Relaxed structures from a DFT study of gaseous RhS2; name: rhodium disulfide

They can include metastable forms and fragments. An ion may have rearranged or come apart. Learned potentials proposed many of the starting structures.

The neutral form of RhS2 (1 Rh and 2 S atoms, quartet), relaxed in ωB97X-D3(BJ):
3
pbc="F F F"
Rh -0.513 0.477 -0.443
S -0.657 -1.548 -0.13
S 1.17 1.072 0.573

The cation of RhS2 (1 Rh and 2 S atoms, charge +1, triplet), relaxed in ωB97X-D3(BJ):
3
pbc="F F F"
Rh -1.228 -0.13 0.572
S 0.834 -0.827 -0.014
S 0.394 0.957 -0.558

The anion of RhS2 (1 Rh and 2 S atoms, charge -1, singlet), relaxed in ωB97X-D3(BJ):
3
pbc="F F F"
Rh -0.354 0.378 -0.289
S -0.965 -1.598 -0.3
S 1.319 1.221 0.589
